Relaxed structures: Pm-3m VIr3(100) on Fm-3m HoAs(100)

5 cells of VIr3(100) on 4 of HoAs(100), with [02-1] along [011]; the film is strained by −4.1% and −4.1% in the plane and +2.9% along its normal. The learned potential PET-MAD placed the film on the substrate, for up to three pairs of terminations. DFT then relaxed up to 6 Å on each side of the interface, with the rest of the substrate held and the rest of the film rigid, and the same atoms of each slab alone.

The interface (16 As, 16 Ho, 60 Ir and 20 V atoms), relaxed in r2SCAN+rVV10:
112
Lattice="8.1507 0 0 0 8.1507 0 0 0 38.4" pbc="T T F"
As 4.074 0.005 6.823
As 8.15 0.005 6.823
As 4.074 4.081 6.823
As 8.15 4.081 6.823
Ho 2.035 2.044 6.967
Ho 6.11 2.044 6.967
Ho 2.035 6.12 6.967
Ho 6.11 6.12 6.967
Ho -0.001 0.004 9.769
Ho 4.075 0.004 9.769
As 2.035 2.042 9.799
As 6.111 2.042 9.799
Ho -0.001 4.079 9.769
Ho 4.075 4.079 9.769
As 2.035 6.117 9.799
As 6.111 6.117 9.799
As 0.001 0.002 12.637
As 4.076 0.002 12.611
As 0.001 4.078 12.611
Ho 2.042 2.04 12.668
Ho 6.113 2.043 12.668
As 4.076 4.078 12.665
Ho 2.039 6.112 12.668
Ho 6.11 6.115 12.668
Ho 4.078 0.001 15.434
Ho 0.003 4.076 15.434
Ho 0.003 0 15.459
Ho 4.079 4.075 15.533
As 2.032 2.031 15.618
As 6.123 2.03 15.618
As 2.034 6.122 15.618
As 6.124 6.12 15.618
Ir 1.632 0.823 17.91
Ir 7.33 1.626 17.91
Ir 4.889 2.41 17.912
Ir 2.416 3.264 17.912
Ir 5.743 4.883 17.912
Ir 3.27 5.737 17.912
Ir 0.829 6.522 17.91
Ir 6.528 7.324 17.91
Ir 0.004 4.074 18.109
Ir 4.08 8.149 18.109
V 4.08 4.074 19.697
V 5.738 0.802 19.802
V 0.808 2.415 19.802
V 7.351 5.732 19.802
V 2.422 7.345 19.802
Ir 0.004 8.149 19.841
Ir 3.265 1.679 19.89
Ir 6.474 3.259 19.89
Ir 1.685 4.888 19.89
Ir 4.895 6.468 19.89
Ir 1.637 0.801 21.84
Ir 7.352 1.631 21.84
Ir 0.005 4.074 21.823
Ir 0.807 6.516 21.84
Ir 6.522 7.346 21.84
Ir 4.08 8.149 21.823
Ir 4.893 2.439 21.867
Ir 2.446 3.26 21.866
Ir 5.714 4.887 21.867
Ir 3.267 5.708 21.867
V 5.71 0.813 23.804
Ir 3.265 1.629 23.806
V 0.82 2.443 23.804
Ir 6.525 3.259 23.806
V 4.08 4.074 23.804
Ir 1.635 4.889 23.806
V 7.34 5.704 23.804
Ir 4.895 6.519 23.806
V 2.45 7.334 23.804
Ir 0.004 8.149 23.806
Ir 1.635 0.813 25.76
Ir 7.34 1.628 25.759
Ir 4.895 2.443 25.76
Ir 2.45 3.258 25.759
Ir 0.005 4.073 25.76
Ir 5.71 4.888 25.759
Ir 3.265 5.703 25.76
Ir 0.82 6.518 25.759
Ir 6.525 7.333 25.76
Ir 4.08 8.148 25.759
V 5.713 0.811 27.655
Ir 3.263 1.626 27.72
V 0.823 2.442 27.655
Ir 6.524 3.256 27.72
V 4.083 4.072 27.655
Ir 1.633 4.886 27.72
V 7.343 5.702 27.655
Ir 4.893 6.516 27.72
V 2.453 7.332 27.655
Ir 0.003 8.146 27.72
Ir 1.635 0.811 29.677
Ir 7.34 1.626 29.676
Ir 4.895 2.441 29.677
Ir 2.449 3.256 29.676
Ir 0.005 4.071 29.677
Ir 5.71 4.886 29.676
Ir 3.265 5.701 29.677
Ir 0.819 6.516 29.676
Ir 6.526 7.331 29.677
Ir 4.08 8.147 29.676
V 5.715 0.81 31.559
Ir 3.263 1.627 31.62
V 0.824 2.441 31.559
Ir 6.524 3.257 31.62
V 4.085 4.071 31.559
Ir 1.633 4.887 31.62
V 7.345 5.701 31.559
Ir 4.894 6.517 31.62
V 2.454 7.331 31.559
Ir 0.003 8.147 31.62

The strained slab of Pm-3m VIr3(100) alone (60 Ir and 20 V atoms), relaxed in r2SCAN+rVV10:
80
Lattice="8.1507 0 0 0 8.1507 0 0 0 26.88" pbc="T T F"
Ir 1.635 0.814 6.597
Ir 7.34 1.628 6.597
Ir 4.895 2.444 6.597
Ir 2.45 3.258 6.597
Ir 0.005 4.074 6.597
Ir 5.71 4.888 6.597
Ir 3.265 5.704 6.597
Ir 0.82 6.519 6.597
Ir 6.525 7.334 6.597
Ir 4.08 8.149 6.597
V 5.71 0.813 8.35
V 0.82 2.443 8.35
V 4.08 4.074 8.35
V 7.34 5.704 8.35
V 2.45 7.334 8.35
Ir 3.265 1.628 8.519
Ir 6.525 3.258 8.519
Ir 1.635 4.889 8.519
Ir 4.895 6.519 8.519
Ir 0.005 8.149 8.519
Ir 1.635 0.814 10.457
Ir 7.34 1.628 10.457
Ir 4.895 2.444 10.457
Ir 2.45 3.259 10.457
Ir 0.005 4.074 10.457
Ir 5.71 4.889 10.457
Ir 3.265 5.704 10.457
Ir 0.82 6.519 10.457
Ir 6.525 7.334 10.457
Ir 4.08 8.149 10.457
V 5.71 0.813 12.411
Ir 3.265 1.629 12.413
V 0.82 2.443 12.411
Ir 6.525 3.259 12.413
V 4.08 4.074 12.411
Ir 1.635 4.889 12.413
V 7.34 5.704 12.411
Ir 4.895 6.519 12.413
V 2.45 7.334 12.411
Ir 0.005 8.149 12.413
Ir 1.635 0.813 14.366
Ir 7.34 1.628 14.366
Ir 4.895 2.443 14.366
Ir 2.45 3.258 14.366
Ir 0.005 4.073 14.366
Ir 5.71 4.888 14.366
Ir 3.265 5.703 14.366
Ir 0.82 6.518 14.366
Ir 6.526 7.333 14.366
Ir 4.08 8.148 14.366
V 5.713 0.811 16.262
Ir 3.264 1.626 16.327
V 0.823 2.442 16.262
Ir 6.524 3.256 16.327
V 4.083 4.072 16.262
Ir 1.634 4.886 16.327
V 7.343 5.702 16.262
Ir 4.894 6.516 16.327
V 2.453 7.332 16.262
Ir 0.003 8.146 16.327
Ir 1.635 0.811 18.284
Ir 7.34 1.626 18.282
Ir 4.896 2.441 18.284
Ir 2.45 3.256 18.282
Ir 0.005 4.071 18.284
Ir 5.71 4.886 18.282
Ir 3.265 5.701 18.284
Ir 0.82 6.516 18.282
Ir 6.526 7.331 18.284
Ir 4.08 8.147 18.282
V 5.715 0.81 20.166
Ir 3.264 1.627 20.227
V 0.825 2.441 20.166
Ir 6.524 3.257 20.227
V 4.085 4.071 20.166
Ir 1.634 4.887 20.227
V 7.345 5.701 20.166
Ir 4.894 6.517 20.227
V 2.455 7.331 20.166
Ir 0.004 8.147 20.227

The interface (16 As, 16 Ho, 60 Ir and 20 V atoms), relaxed in r2SCAN+rVV10:
112
Lattice="8.1507 0 0 0 8.1507 0 0 0 38.4" pbc="T T F"
As 4.074 0.005 6.829
As 8.15 0.005 6.829
As 4.074 4.081 6.829
As 8.15 4.081 6.829
Ho 2.035 2.044 6.972
Ho 6.11 2.044 6.972
Ho 2.035 6.12 6.972
Ho 6.11 6.12 6.972
Ho -0.001 0.004 9.775
Ho 4.075 0.004 9.775
As 2.035 2.042 9.804
As 6.111 2.042 9.804
Ho -0.001 4.079 9.775
Ho 4.075 4.079 9.775
As 2.035 6.117 9.804
As 6.111 6.117 9.804
As 0 0.002 12.639
As 4.075 0.002 12.616
As 4.075 4.077 12.639
Ho 2.046 2.046 12.675
Ho 6.12 2.031 12.675
As 0 4.077 12.663
Ho 2.031 6.123 12.675
Ho 6.105 6.108 12.675
Ho 0.002 -0.001 15.448
Ho 4.077 0 15.442
Ho 4.077 4.075 15.447
Ho 0.002 4.075 15.467
As 2.042 2.03 15.658
As 6.108 2.034 15.658
As 2.046 6.115 15.658
As 6.112 6.119 15.658
Ir 7.323 1.639 17.86
Ir 2.437 3.244 17.86
Ir 5.718 4.903 17.86
Ir 0.832 6.508 17.86
V 1.698 0.82 17.958
V 4.899 2.377 17.959
V 3.256 5.769 17.958
V 6.457 7.327 17.959
Ir 4.078 8.149 18.114
V 0.002 4.073 18.235
Ir 4.078 4.073 19.822
Ir 0.002 8.149 19.822
Ir 5.726 0.83 19.935
Ir 3.246 1.647 19.935
Ir 0.807 2.421 19.885
Ir 6.5 3.269 19.885
Ir 1.655 4.878 19.885
Ir 7.348 5.726 19.884
Ir 4.909 6.5 19.935
Ir 2.429 7.317 19.935
V 1.635 0.809 21.929
Ir 7.345 1.626 21.873
V 4.889 2.441 21.929
Ir 2.449 3.265 21.873
V 0.003 4.073 21.912
Ir 5.706 4.881 21.873
V 3.267 5.706 21.929
Ir 0.81 6.52 21.873
V 6.521 7.337 21.929
Ir 4.077 8.149 21.877
Ir 5.708 0.813 23.843
Ir 3.263 1.628 23.843
Ir 0.818 2.443 23.843
Ir 6.523 3.258 23.843
Ir 4.078 4.073 23.843
Ir 1.632 4.888 23.843
Ir 7.338 5.703 23.843
Ir 4.893 6.518 23.843
Ir 2.448 7.333 23.843
Ir 0.002 8.149 23.843
V 1.633 0.814 25.797
Ir 7.338 1.629 25.798
V 4.893 2.444 25.797
Ir 2.447 3.259 25.798
V 0.002 4.074 25.797
Ir 5.708 4.889 25.798
V 3.263 5.704 25.797
Ir 0.817 6.519 25.798
V 6.523 7.334 25.797
Ir 4.078 8.149 25.798
Ir 5.709 0.813 27.738
Ir 3.263 1.629 27.737
Ir 0.818 2.443 27.738
Ir 6.523 3.259 27.737
Ir 4.079 4.073 27.738
Ir 1.633 4.889 27.737
Ir 7.339 5.704 27.738
Ir 4.893 6.519 27.737
Ir 2.448 7.334 27.738
Ir 0.003 8.15 27.737
V 1.632 0.811 29.709
Ir 7.338 1.629 29.697
V 4.893 2.441 29.709
Ir 2.448 3.259 29.697
V 0.002 4.071 29.709
Ir 5.708 4.889 29.697
V 3.263 5.701 29.709
Ir 0.818 6.519 29.697
V 6.523 7.331 29.709
Ir 4.078 8.149 29.697
Ir 5.71 0.81 31.559
Ir 3.264 1.627 31.558
Ir 0.82 2.441 31.559
Ir 6.524 3.257 31.558
Ir 4.08 4.071 31.559
Ir 1.633 4.888 31.558
Ir 7.34 5.701 31.559
Ir 4.894 6.518 31.558
Ir 2.45 7.331 31.559
Ir 0.003 8.148 31.558

The strained slab of Pm-3m VIr3(100) alone (60 Ir and 20 V atoms), relaxed in r2SCAN+rVV10:
80
Lattice="8.1507 0 0 0 8.1507 0 0 0 26.88" pbc="T T F"
V 1.634 0.813 6.6
V 4.894 2.444 6.6
V 0.004 4.073 6.6
V 3.264 5.704 6.601
V 6.524 7.334 6.6
Ir 4.076 0 6.657
Ir 7.336 1.63 6.657
Ir 2.446 3.26 6.657
Ir 5.707 4.89 6.657
Ir 0.816 6.52 6.657
Ir 5.707 0.814 8.587
Ir 3.262 1.629 8.587
Ir 0.817 2.444 8.587
Ir 6.522 3.26 8.587
Ir 4.077 4.075 8.587
Ir 1.632 4.889 8.587
Ir 7.337 5.705 8.588
Ir 4.892 6.52 8.587
Ir 2.447 7.335 8.587
Ir 0.002 8.15 8.587
Ir 7.337 1.629 10.546
Ir 2.447 3.26 10.546
Ir 5.707 4.89 10.546
Ir 0.817 6.52 10.546
Ir 4.077 8.15 10.546
V 1.632 0.814 10.56
V 4.892 2.444 10.56
V 0.002 4.074 10.56
V 3.262 5.705 10.56
V 6.523 7.335 10.56
Ir 5.707 0.814 12.513
Ir 3.262 1.629 12.512
Ir 0.817 2.444 12.513
Ir 6.522 3.259 12.512
Ir 4.077 4.075 12.513
Ir 1.632 4.889 12.512
Ir 7.337 5.705 12.513
Ir 4.892 6.52 12.512
Ir 2.447 7.335 12.513
Ir 0.002 8.15 12.512
Ir 4.077 0 14.468
V 1.632 0.815 14.466
Ir 7.337 1.63 14.468
V 4.892 2.445 14.466
Ir 2.447 3.26 14.468
V 0.002 4.075 14.466
Ir 5.707 4.891 14.468
V 3.262 5.705 14.466
Ir 0.817 6.521 14.468
V 6.522 7.335 14.466
Ir 0.002 0 16.407
Ir 5.708 0.814 16.407
Ir 3.262 1.63 16.407
Ir 0.818 2.445 16.407
Ir 6.523 3.26 16.407
Ir 4.078 4.075 16.407
Ir 1.632 4.891 16.407
Ir 7.338 5.705 16.407
Ir 4.893 6.521 16.407
Ir 2.448 7.335 16.407
Ir 4.078 0 18.366
V 1.632 0.812 18.378
Ir 7.338 1.63 18.366
V 4.892 2.442 18.378
Ir 2.447 3.26 18.366
V 0.002 4.072 18.378
Ir 5.708 4.891 18.366
V 3.262 5.703 18.378
Ir 0.817 6.521 18.366
V 6.522 7.333 18.378
Ir 5.71 0.812 20.228
Ir 3.263 1.629 20.228
Ir 0.819 2.442 20.228
Ir 6.523 3.259 20.228
Ir 4.08 4.072 20.228
Ir 1.633 4.889 20.228
Ir 7.34 5.702 20.228
Ir 4.893 6.519 20.228
Ir 2.449 7.332 20.228
Ir 0.003 8.149 20.228
